Relaxed structures from a DFT study of S at the coincidence interface of Ir(111) with Ti-terminated TiN(111)

They can include metastable forms and reference structures, such as a clean host or a free molecule. Learned potentials proposed many of the starting structures, and made any amorphous part.

A periodic cell (Ir95N39STi52), relaxed in r2SCAN with the first 42 atoms held:
187
Lattice="10.8748 0 0 -5.4374 9.4178 0 5.4374 -3.1393 22.7769" pbc="T T T"
N 8.325 -2.415 18.509
N 11.258 -1.698 18.538
N 14.237 -1.001 18.509
N 6.295 -0.256 18.518
N 9.211 0.513 18.538
N 12.149 1.181 18.538
N 10.056 3.412 18.509
N 2.066 4.091 18.518
N 7.945 5.579 18.518
N -0.002 6.277 18.484
N 4.222 1.892 18.575
N 7.121 2.71 18.575
N 4.963 4.812 18.575
Ti 12.946 -2.128 19.702
Ti 5.066 -1.48 19.694
Ti 7.995 -0.733 19.702
Ti 10.873 -0.001 19.678
Ti 2.955 0.66 19.691
Ti 5.984 1.402 19.691
Ti 8.822 2.229 19.691
Ti 11.678 2.857 19.702
Ti 3.658 3.531 19.691
Ti 6.664 4.481 19.691
Ti 9.62 5.127 19.694
Ti 1.621 5.767 19.694
Ti 4.53 6.526 19.691
Ir 9.544 -0.803 21.832
Ir 12.232 -0.751 21.832
Ir 10.843 1.551 21.832
Ir -0.002 6.277 21.841
Ir 4.015 -0.765 21.875
Ir 6.721 -0.771 21.879
Ir 8.104 1.493 21.891
Ir 2.676 1.65 21.891
Ir 9.526 3.86 21.875
Ir 1.407 3.979 21.879
Ir 8.178 6.206 21.879
Ir 2.766 6.319 21.875
Ir 5.526 6.272 21.891
Ir 5.365 1.597 22.014
Ir 6.806 3.848 22.014
Ir 4.136 3.97 22.014
Ir -0.029 1.57 1.38
Ir 2.695 1.579 1.366
Ir 5.452 1.58 1.365
Ir 8.155 1.567 1.365
Ir -1.412 3.934 1.403
Ir 1.314 3.907 1.399
Ir 4.059 3.911 1.367
Ir 6.775 3.954 1.364
Ir -2.732 6.334 1.4
Ir -0.008 6.288 1.442
Ir 2.734 6.252 1.404
Ir 5.437 6.301 1.368
Ir 1.392 8.622 1.398
Ir 4.091 8.63 1.379
Ir -4.085 8.667 1.383
Ir -1.348 8.681 1.402
Ir 1.34 0.807 3.597
Ir 4.075 0.816 3.593
Ir 6.79 0.802 3.59
Ir 9.499 0.795 3.585
Ir -0.031 3.15 3.596
Ir 2.705 3.158 3.597
Ir 5.427 3.159 3.588
Ir 8.129 3.152 3.597
Ir -1.383 5.513 3.611
Ir 1.351 5.5 3.607
Ir 4.077 5.5 3.594
Ir 6.784 5.512 3.595
Ir -2.73 7.882 3.599
Ir -0.004 7.872 3.604
Ir 2.722 7.854 3.597
Ir 5.432 7.863 3.59
Ir 2.712 0.029 5.805
Ir 5.437 0.036 5.798
Ir 8.159 0.03 5.806
Ir 10.869 0.026 5.81
Ir 1.345 2.366 5.806
Ir 4.066 2.366 5.807
Ir 6.786 2.388 5.814
Ir 9.499 2.381 5.81
Ir -0.023 4.726 5.804
Ir 2.703 4.712 5.817
Ir 5.411 4.732 5.819
Ir 8.125 4.745 5.814
Ir -1.379 7.099 5.804
Ir 1.351 7.087 5.801
Ir 4.056 7.085 5.812
Ir 6.766 7.099 5.815
Ir 9.504 -0.765 8.011
Ir 4.102 -0.725 8.002
Ir 6.816 -0.742 7.992
Ir 12.229 -0.735 8.045
Ir 2.718 1.599 8.038
Ir 5.443 1.612 8.023
Ir 8.131 1.601 8.037
Ir 10.834 1.595 8.031
Ir 1.323 3.917 7.999
Ir 4.057 3.934 8.026
Ir 6.757 3.972 8.029
Ir 9.456 3.979 8.012
Ir -0.01 6.325 7.986
Ir 2.681 6.28 8.01
Ir 5.395 6.301 8.035
Ir 8.108 6.344 8.005
Ir 1.192 5.422 10.201
Ir -1.412 5.623 10.184
Ir 0.092 7.865 10.161
Ir 4.147 0.803 10.302
Ir 6.84 0.833 10.27
Ir 9.496 0.843 10.318
Ir 2.633 3.113 10.307
Ir -0.113 3.155 10.305
Ir 8.106 3.247 10.313
Ir 3.932 5.377 10.284
Ir 6.752 5.588 10.321
Ir -2.646 7.96 10.306
Ir 5.511 7.961 10.315
Ir 1.317 0.838 10.353
Ir 5.424 3.174 10.366
S 3.346 7.473 10.768
Ti 7.848 -0.67 12.43
Ti 4.902 -1.442 12.491
Ti 10.868 -0.009 12.517
Ti 2.879 0.711 12.483
Ti 5.795 1.459 12.493
Ti 8.788 2.106 12.479
Ti 0.909 2.866 12.504
Ti 3.819 3.624 12.501
Ti 6.702 4.271 12.499
Ti 9.659 4.92 12.487
Ti 1.766 5.823 12.514
Ti 7.497 7.172 12.493
Ti 4.67 6.513 12.568
N 12.537 -0.53 13.646
N 10.481 1.683 13.647
N 0.477 4.579 13.624
N -1.682 6.688 13.617
N 1.221 7.482 13.604
N 9.6 -1.2 13.659
N 4.575 0.226 13.656
N 7.513 0.979 13.663
N 2.551 2.394 13.678
N 5.444 3.12 13.705
N 8.375 3.822 13.669
N 3.38 5.308 13.678
N 6.289 5.985 13.7
Ti 6.274 -0.259 14.816
Ti 7.948 5.528 14.847
Ti 0.005 6.261 14.812
Ti 11.296 -1.71 14.885
Ti 3.336 -0.989 14.857
Ti 9.201 0.474 14.858
Ti 12.144 1.185 14.869
Ti 4.193 1.904 14.865
Ti 7.116 2.649 14.862
Ti 10.056 3.357 14.856
Ti 2.117 4.093 14.853
Ti 5.022 4.807 14.87
Ti 2.932 7.016 14.861
N 12.963 -2.195 16.093
N 5.018 -1.463 16.073
N 7.939 -0.721 16.081
N 10.872 -0.009 16.092
N 2.936 0.7 16.1
N 5.861 1.437 16.108
N 8.793 2.171 16.095
N 11.728 2.887 16.088
N 3.771 3.604 16.116
N 6.692 4.331 16.116
N 9.63 5.059 16.076
N 1.673 5.79 16.077
N 4.588 6.511 16.104
Ti 6.684 -1.932 17.325
Ti 9.608 -1.203 17.321
Ti 12.547 -0.503 17.317
Ti 4.614 0.226 17.342
Ti 7.541 0.968 17.324
Ti 10.469 1.69 17.318
Ti 2.511 2.388 17.331
Ti 8.369 3.871 17.343
Ti 0.427 4.583 17.327
Ti 3.333 5.303 17.345
Ti 6.258 6.037 17.335
Ti 9.197 6.747 17.328
Ti 5.437 3.135 17.381

A periodic cell (Ir95N39STi52), relaxed in r2SCAN with the first 42 atoms held:
187
Lattice="10.8748 0 0 -5.4374 9.4178 0 5.4374 -3.1393 22.7769" pbc="T T T"
N 8.325 -2.415 18.509
N 11.258 -1.698 18.538
N 14.237 -1.001 18.509
N 6.295 -0.256 18.518
N 9.211 0.513 18.538
N 12.149 1.181 18.538
N 10.056 3.412 18.509
N 2.066 4.091 18.518
N 7.945 5.579 18.518
N -0.002 6.277 18.484
N 4.222 1.892 18.575
N 7.121 2.71 18.575
N 4.963 4.812 18.575
Ti 12.946 -2.128 19.702
Ti 5.066 -1.48 19.694
Ti 7.995 -0.733 19.702
Ti 10.873 -0.001 19.678
Ti 2.955 0.66 19.691
Ti 5.984 1.402 19.691
Ti 8.822 2.229 19.691
Ti 11.678 2.857 19.702
Ti 3.658 3.531 19.691
Ti 6.664 4.481 19.691
Ti 9.62 5.127 19.694
Ti 1.621 5.767 19.694
Ti 4.53 6.526 19.691
Ir 9.544 -0.803 21.832
Ir 12.232 -0.751 21.832
Ir 10.843 1.551 21.832
Ir -0.002 6.277 21.841
Ir 4.015 -0.765 21.875
Ir 6.721 -0.771 21.879
Ir 8.104 1.493 21.891
Ir 2.676 1.65 21.891
Ir 9.526 3.86 21.875
Ir 1.407 3.979 21.879
Ir 8.178 6.206 21.879
Ir 2.766 6.319 21.875
Ir 5.526 6.272 21.891
Ir 5.365 1.597 22.014
Ir 6.806 3.848 22.014
Ir 4.136 3.97 22.014
Ir -0.04 1.562 1.377
Ir 2.687 1.572 1.367
Ir 5.443 1.574 1.365
Ir 8.143 1.561 1.365
Ir -1.42 3.928 1.403
Ir 1.304 3.901 1.398
Ir 4.05 3.905 1.366
Ir 6.765 3.946 1.365
Ir 2.723 6.245 1.405
Ir -2.74 6.328 1.399
Ir -0.017 6.282 1.441
Ir 5.428 6.294 1.368
Ir 1.381 8.619 1.398
Ir 4.08 8.623 1.38
Ir -4.096 8.66 1.377
Ir -1.357 8.673 1.405
Ir 1.325 0.8 3.585
Ir 4.05 0.803 3.598
Ir 6.779 0.79 3.596
Ir 9.486 0.786 3.585
Ir -0.047 3.138 3.598
Ir 2.687 3.143 3.592
Ir 5.409 3.147 3.592
Ir 8.114 3.146 3.596
Ir -1.399 5.501 3.61
Ir 1.334 5.485 3.609
Ir 4.06 5.488 3.593
Ir 6.767 5.503 3.593
Ir 2.706 7.841 3.594
Ir -2.747 7.873 3.596
Ir -0.022 7.861 3.607
Ir 5.415 7.855 3.589
Ir 2.692 0.014 5.807
Ir 5.42 0.02 5.801
Ir 8.13 0.016 5.796
Ir 10.838 0.01 5.812
Ir 1.318 2.345 5.815
Ir 4.046 2.354 5.813
Ir 6.763 2.372 5.811
Ir 9.473 2.366 5.816
Ir -0.045 4.706 5.806
Ir 2.677 4.693 5.811
Ir 5.39 4.708 5.81
Ir 8.1 4.732 5.817
Ir -1.406 7.086 5.803
Ir 1.327 7.067 5.795
Ir 4.034 7.071 5.807
Ir 6.739 7.083 5.804
Ir 6.803 -0.774 7.985
Ir 9.478 -0.791 8.03
Ir 12.191 -0.753 8.003
Ir 4.076 -0.745 8.012
Ir 2.684 1.575 8.045
Ir 5.418 1.6 8.024
Ir 8.099 1.593 8.033
Ir 1.291 3.894 8.012
Ir 4.031 3.912 8.022
Ir 6.725 3.963 8.036
Ir 9.423 3.962 8.02
Ir 2.676 6.25 8.007
Ir -0.06 6.287 7.968
Ir 5.357 6.281 8.007
Ir 8.063 6.33 8.006
Ir 10.793 1.56 8.052
Ir 1.219 5.463 10.18
Ir -1.439 5.586 10.188
Ir 0.049 7.839 10.158
Ir 4.123 0.806 10.286
Ir 6.809 0.756 10.284
Ir 9.421 0.833 10.318
Ir 2.597 3.066 10.345
Ir -0.151 3.155 10.311
Ir 5.386 3.172 10.348
Ir 8.066 3.245 10.336
Ir 3.876 5.387 10.299
Ir 6.63 5.596 10.316
Ir 2.707 7.767 10.266
Ir -2.619 7.985 10.312
Ir 1.232 0.807 10.354
S 6.027 7.817 10.797
Ti 4.656 6.518 12.441
Ti 4.935 -1.423 12.502
Ti 7.957 -0.666 12.477
Ti 10.866 0.023 12.535
Ti 2.899 0.721 12.492
Ti 5.822 1.477 12.487
Ti 8.818 2.137 12.5
Ti 0.918 2.883 12.498
Ti 3.826 3.632 12.498
Ti 6.716 4.271 12.506
Ti 9.686 4.927 12.501
Ti 1.819 5.865 12.481
Ti 7.564 7.144 12.586
N 9.628 -1.208 13.623
N 0.502 4.594 13.622
N -1.627 6.691 13.638
N 1.248 7.51 13.603
N 12.554 -0.529 13.657
N 4.599 0.244 13.659
N 7.522 0.995 13.667
N 10.504 1.693 13.654
N 2.559 2.403 13.682
N 5.457 3.137 13.702
N 8.391 3.833 13.68
N 3.401 5.316 13.664
N 6.28 6 13.687
Ti 6.284 -0.239 14.837
Ti 2.125 4.099 14.85
Ti 0.024 6.27 14.814
Ti 2.95 7.018 14.84
Ti 11.291 -1.704 14.878
Ti 3.359 -0.98 14.869
Ti 9.209 0.491 14.867
Ti 12.16 1.189 14.876
Ti 4.207 1.92 14.859
Ti 7.127 2.657 14.868
Ti 10.073 3.359 14.864
Ti 5.035 4.829 14.859
Ti 7.975 5.522 14.862
N 12.969 -2.19 16.094
N 5.032 -1.458 16.076
N 7.951 -0.718 16.082
N 10.882 -0.006 16.094
N 2.945 0.706 16.101
N 5.869 1.446 16.11
N 8.802 2.178 16.1
N 11.741 2.893 16.09
N 3.78 3.613 16.112
N 6.697 4.34 16.115
N 9.642 5.063 16.082
N 1.691 5.795 16.074
N 4.595 6.515 16.098
Ti 6.693 -1.929 17.323
Ti 9.61 -1.203 17.316
Ti 12.55 -0.504 17.323
Ti 4.616 0.231 17.34
Ti 7.548 0.973 17.329
Ti 10.475 1.691 17.316
Ti 2.514 2.392 17.333
Ti 8.371 3.875 17.345
Ti 0.43 4.587 17.329
Ti 3.338 5.304 17.34
Ti 6.261 6.041 17.335
Ti 9.204 6.75 17.331
Ti 5.439 3.137 17.379

A periodic cell (Ir95N39STi52), relaxed in r2SCAN with the first 42 atoms held:
187
Lattice="10.8748 0 0 -5.4374 9.4178 0 5.4374 -3.1393 22.7769" pbc="T T T"
N 8.325 -2.415 18.509
N 11.258 -1.698 18.538
N 14.237 -1.001 18.509
N 6.295 -0.256 18.518
N 9.211 0.513 18.538
N 12.149 1.181 18.538
N 10.056 3.412 18.509
N 2.066 4.091 18.518
N 7.945 5.579 18.518
N -0.002 6.277 18.484
N 4.222 1.892 18.575
N 7.121 2.71 18.575
N 4.963 4.812 18.575
Ti 12.946 -2.128 19.702
Ti 5.066 -1.48 19.694
Ti 7.995 -0.733 19.702
Ti 10.873 -0.001 19.678
Ti 2.955 0.66 19.691
Ti 5.984 1.402 19.691
Ti 8.822 2.229 19.691
Ti 11.678 2.857 19.702
Ti 3.658 3.531 19.691
Ti 6.664 4.481 19.691
Ti 9.62 5.127 19.694
Ti 1.621 5.767 19.694
Ti 4.53 6.526 19.691
Ir 9.544 -0.803 21.832
Ir 12.232 -0.751 21.832
Ir 10.843 1.551 21.832
Ir -0.002 6.277 21.841
Ir 4.015 -0.765 21.875
Ir 6.721 -0.771 21.879
Ir 8.104 1.493 21.891
Ir 2.676 1.65 21.891
Ir 9.526 3.86 21.875
Ir 1.407 3.979 21.879
Ir 8.178 6.206 21.879
Ir 2.766 6.319 21.875
Ir 5.526 6.272 21.891
Ir 5.365 1.597 22.014
Ir 6.806 3.848 22.014
Ir 4.136 3.97 22.014
Ir -0.034 1.578 1.379
Ir 2.694 1.587 1.363
Ir 5.452 1.587 1.365
Ir 8.153 1.575 1.367
Ir -1.416 3.941 1.405
Ir 1.311 3.916 1.401
Ir 4.058 3.919 1.365
Ir 6.774 3.961 1.366
Ir -2.732 6.341 1.397
Ir -0.011 6.293 1.439
Ir 2.733 6.26 1.405
Ir 5.436 6.309 1.368
Ir 1.391 8.628 1.397
Ir 4.088 8.639 1.379
Ir -4.089 8.676 1.376
Ir -1.349 8.688 1.401
Ir 1.339 0.821 3.583
Ir 4.066 0.829 3.593
Ir 6.784 0.813 3.591
Ir 9.495 0.807 3.589
Ir -0.031 3.162 3.606
Ir 2.702 3.165 3.592
Ir 5.42 3.167 3.589
Ir 8.12 3.164 3.603
Ir -1.387 5.535 3.603
Ir 1.352 5.512 3.604
Ir 4.075 5.512 3.596
Ir 6.777 5.527 3.592
Ir -2.735 7.901 3.59
Ir -0.007 7.889 3.602
Ir 2.722 7.866 3.598
Ir 5.431 7.878 3.589
Ir 2.697 0.047 5.814
Ir 5.433 0.048 5.808
Ir 8.153 0.046 5.809
Ir 10.854 0.042 5.816
Ir 1.326 2.388 5.803
Ir 4.061 2.38 5.815
Ir 6.783 2.402 5.821
Ir 9.49 2.399 5.808
Ir 2.697 4.727 5.808
Ir 5.414 4.744 5.817
Ir -0.036 4.75 5.788
Ir 8.127 4.766 5.802
Ir -1.388 7.118 5.788
Ir 1.35 7.103 5.794
Ir 4.062 7.099 5.812
Ir 6.765 7.117 5.811
Ir 9.507 -0.76 8.039
Ir 4.086 -0.71 8.001
Ir 6.803 -0.724 8.004
Ir 2.688 1.622 8.015
Ir 5.431 1.612 8.025
Ir 8.131 1.635 8.036
Ir 10.827 1.621 8.037
Ir 4.057 3.937 8.02
Ir 1.303 3.958 7.996
Ir 6.767 3.984 8.017
Ir 9.457 4.005 8.013
Ir -0.041 6.344 7.956
Ir 2.698 6.282 8
Ir 5.405 6.31 8.039
Ir 8.112 6.365 8
Ir 12.234 -0.712 8.053
Ir 1.25 5.551 10.168
Ir -1.401 5.681 10.195
Ir 0.047 7.914 10.161
Ir 2.742 -1.376 10.291
Ir 1.232 0.849 10.347
Ir 6.888 0.786 10.307
Ir -0.115 3.211 10.304
Ir 2.511 3.204 10.255
Ir 5.562 3.24 10.296
Ir 8.143 3.29 10.313
Ir 3.998 5.5 10.292
Ir 6.767 5.634 10.332
Ir 2.717 7.817 10.277
Ir 9.492 0.807 10.365
Ir 5.441 7.914 10.351
S 4.074 1.669 10.814
Ti 4.935 -1.521 12.498
Ti 7.934 -0.686 12.501
Ti 10.889 -0.031 12.516
Ti 2.886 0.637 12.517
Ti 5.864 1.449 12.529
Ti 8.808 2.118 12.485
Ti 0.893 2.843 12.516
Ti 3.824 3.612 12.499
Ti 6.72 4.278 12.506
Ti 9.663 4.905 12.489
Ti 1.797 5.824 12.498
Ti 4.655 6.525 12.483
Ti 7.517 7.157 12.485
N 9.605 -1.212 13.65
N 4.605 0.204 13.62
N 0.485 4.567 13.617
N 9.192 6.668 13.631
N 1.246 7.48 13.612
N 12.532 -0.553 13.658
N 7.53 0.974 13.688
N 10.489 1.668 13.659
N 2.558 2.371 13.667
N 5.445 3.114 13.695
N 8.377 3.821 13.681
N 3.388 5.295 13.672
N 6.269 5.986 13.683
Ti 6.269 -0.267 14.844
Ti 2.115 4.078 14.85
Ti 0.013 6.241 14.816
Ti 11.29 -1.714 14.871
Ti 3.347 -1.005 14.856
Ti 9.204 0.483 14.87
Ti 12.145 1.174 14.88
Ti 4.194 1.897 14.874
Ti 7.12 2.649 14.87
Ti 10.059 3.355 14.862
Ti 5.02 4.806 14.86
Ti 7.955 5.525 14.851
Ti 2.937 6.99 14.853
N 12.962 -2.201 16.092
N 5.022 -1.472 16.074
N 7.945 -0.729 16.087
N 10.877 -0.016 16.096
N 2.941 0.691 16.097
N 5.864 1.434 16.11
N 8.794 2.171 16.103
N 11.732 2.881 16.089
N 3.773 3.599 16.111
N 6.691 4.333 16.114
N 9.63 5.055 16.08
N 1.679 5.78 16.076
N 4.591 6.504 16.101
Ti 6.688 -1.932 17.324
Ti 9.609 -1.206 17.319
Ti 12.551 -0.508 17.317
Ti 4.614 0.224 17.342
Ti 7.543 0.969 17.332
Ti 10.472 1.687 17.318
Ti 2.512 2.386 17.332
Ti 8.368 3.871 17.344
Ti 0.428 4.581 17.328
Ti 3.335 5.299 17.34
Ti 6.255 6.034 17.336
Ti 9.201 6.745 17.327
Ti 5.437 3.132 17.378

A periodic cell (Ir95N39STi52), relaxed in r2SCAN with the first 42 atoms held:
187
Lattice="10.8748 0 0 -5.4374 9.4178 0 5.4374 -3.1393 22.7769" pbc="T T T"
N 8.325 -2.415 18.509
N 11.258 -1.698 18.538
N 14.237 -1.001 18.509
N 6.295 -0.256 18.518
N 9.211 0.513 18.538
N 12.149 1.181 18.538
N 10.056 3.412 18.509
N 2.066 4.091 18.518
N 7.945 5.579 18.518
N -0.002 6.277 18.484
N 4.222 1.892 18.575
N 7.121 2.71 18.575
N 4.963 4.812 18.575
Ti 12.946 -2.128 19.702
Ti 5.066 -1.48 19.694
Ti 7.995 -0.733 19.702
Ti 10.873 -0.001 19.678
Ti 2.955 0.66 19.691
Ti 5.984 1.402 19.691
Ti 8.822 2.229 19.691
Ti 11.678 2.857 19.702
Ti 3.658 3.531 19.691
Ti 6.664 4.481 19.691
Ti 9.62 5.127 19.694
Ti 1.621 5.767 19.694
Ti 4.53 6.526 19.691
Ir 9.544 -0.803 21.832
Ir 12.232 -0.751 21.832
Ir 10.843 1.551 21.832
Ir -0.002 6.277 21.841
Ir 4.015 -0.765 21.875
Ir 6.721 -0.771 21.879
Ir 8.104 1.493 21.891
Ir 2.676 1.65 21.891
Ir 9.526 3.86 21.875
Ir 1.407 3.979 21.879
Ir 8.178 6.206 21.879
Ir 2.766 6.319 21.875
Ir 5.526 6.272 21.891
Ir 5.365 1.597 22.014
Ir 6.806 3.848 22.014
Ir 4.136 3.97 22.014
Ir -0.016 1.553 1.378
Ir 2.709 1.565 1.365
Ir 5.467 1.566 1.365
Ir 8.169 1.552 1.365
Ir -1.4 3.918 1.401
Ir 1.326 3.893 1.398
Ir 4.072 3.897 1.364
Ir 6.789 3.94 1.363
Ir 2.746 6.237 1.403
Ir -2.717 6.319 1.402
Ir 0.004 6.274 1.441
Ir 5.451 6.287 1.368
Ir 1.406 8.608 1.398
Ir 4.104 8.615 1.377
Ir -4.071 8.652 1.381
Ir -1.333 8.664 1.406
Ir 1.365 0.785 3.586
Ir 4.094 0.794 3.593
Ir 6.812 0.775 3.594
Ir 9.521 0.768 3.588
Ir -0.007 3.121 3.596
Ir 2.727 3.129 3.594
Ir 5.447 3.131 3.589
Ir 8.15 3.126 3.591
Ir -1.357 5.487 3.611
Ir 1.375 5.473 3.602
Ir 4.098 5.475 3.59
Ir 6.803 5.488 3.597
Ir 2.747 7.829 3.597
Ir 5.455 7.842 3.588
Ir -2.704 7.867 3.605
Ir 0.022 7.851 3.606
Ir 2.74 -0.011 5.816
Ir 5.475 -0.002 5.812
Ir 8.188 -0.008 5.814
Ir 10.89 -0.009 5.817
Ir 1.371 2.328 5.809
Ir 4.099 2.341 5.814
Ir 9.523 2.345 5.806
Ir 6.815 2.353 5.814
Ir 0.005 4.69 5.788
Ir 2.731 4.678 5.811
Ir 5.448 4.706 5.804
Ir 8.156 4.71 5.801
Ir 1.39 7.049 5.797
Ir -1.345 7.064 5.797
Ir 4.094 7.05 5.815
Ir 6.804 7.067 5.807
Ir 4.151 -0.794 8.009
Ir 6.861 -0.801 8.008
Ir 9.55 -0.815 8.043
Ir 12.266 -0.774 8.044
Ir 2.75 1.562 7.994
Ir 5.466 1.575 8.028
Ir 8.165 1.569 8.036
Ir 10.874 1.575 8.041
Ir 1.355 3.872 8.007
Ir 4.103 3.898 8.019
Ir 6.794 3.928 8.016
Ir 9.49 3.933 7.995
Ir 0.031 6.25 7.956
Ir 2.745 6.197 8.028
Ir 5.455 6.255 8.029
Ir 8.158 6.302 8
Ir 1.348 5.384 10.172
Ir -1.331 5.537 10.156
Ir 0.13 7.74 10.189
Ir 4.263 0.665 10.32
Ir 6.899 0.738 10.311
Ir 9.537 0.728 10.347
Ir 1.313 0.809 10.336
Ir -0.145 3.129 10.288
Ir 5.476 3.129 10.326
Ir 8.126 3.193 10.317
Ir 4.094 5.467 10.264
Ir 6.814 5.542 10.3
Ir 2.782 7.739 10.306
Ir -2.637 7.882 10.299
Ir 5.499 7.851 10.371
S 2.883 2.45 10.696
Ti 4.877 -1.397 12.49
Ti 7.904 -0.664 12.495
Ti 10.858 -0.009 12.517
Ti 2.886 0.718 12.536
Ti 5.808 1.481 12.503
Ti 8.785 2.126 12.485
Ti 0.874 2.907 12.494
Ti 3.785 3.681 12.484
Ti 6.67 4.292 12.492
Ti 9.623 4.946 12.496
Ti 1.749 5.882 12.497
Ti 4.612 6.558 12.495
Ti 7.471 7.193 12.501
N 10.48 1.709 13.644
N 0.447 4.608 13.615
N -1.699 6.712 13.611
N 1.201 7.531 13.623
N 9.584 -1.18 13.651
N 12.521 -0.513 13.657
N 4.576 0.26 13.684
N 7.498 1 13.68
N 2.522 2.422 13.705
N 5.403 3.151 13.691
N 8.348 3.839 13.665
N 3.349 5.34 13.669
N 6.239 6.006 13.675
Ti 6.25 -0.225 14.848
Ti 2.087 4.119 14.844
Ti 7.929 5.543 14.847
Ti -0.016 6.283 14.811
Ti 11.268 -1.695 14.871
Ti 3.322 -0.976 14.859
Ti 9.189 0.504 14.868
Ti 12.128 1.2 14.874
Ti 4.173 1.938 14.863
Ti 7.097 2.673 14.86
Ti 10.037 3.376 14.857
Ti 4.998 4.835 14.866
Ti 2.916 7.029 14.86
N 12.949 -2.186 16.089
N 5.008 -1.453 16.078
N 7.932 -0.708 16.089
N 10.866 0.003 16.094
N 2.926 0.713 16.103
N 5.849 1.458 16.113
N 8.78 2.188 16.099
N 11.717 2.9 16.086
N 3.755 3.622 16.111
N 6.676 4.349 16.112
N 9.614 5.072 16.075
N 1.662 5.802 16.075
N 4.577 6.522 16.101
Ti 6.681 -1.928 17.326
Ti 9.604 -1.197 17.317
Ti 12.542 -0.5 17.32
Ti 4.607 0.232 17.344
Ti 7.539 0.978 17.333
Ti 10.464 1.697 17.32
Ti 2.504 2.398 17.333
Ti 8.362 3.877 17.34
Ti 0.42 4.59 17.328
Ti 3.328 5.307 17.344
Ti 6.253 6.043 17.333
Ti 9.194 6.752 17.329
Ti 5.434 3.139 17.379
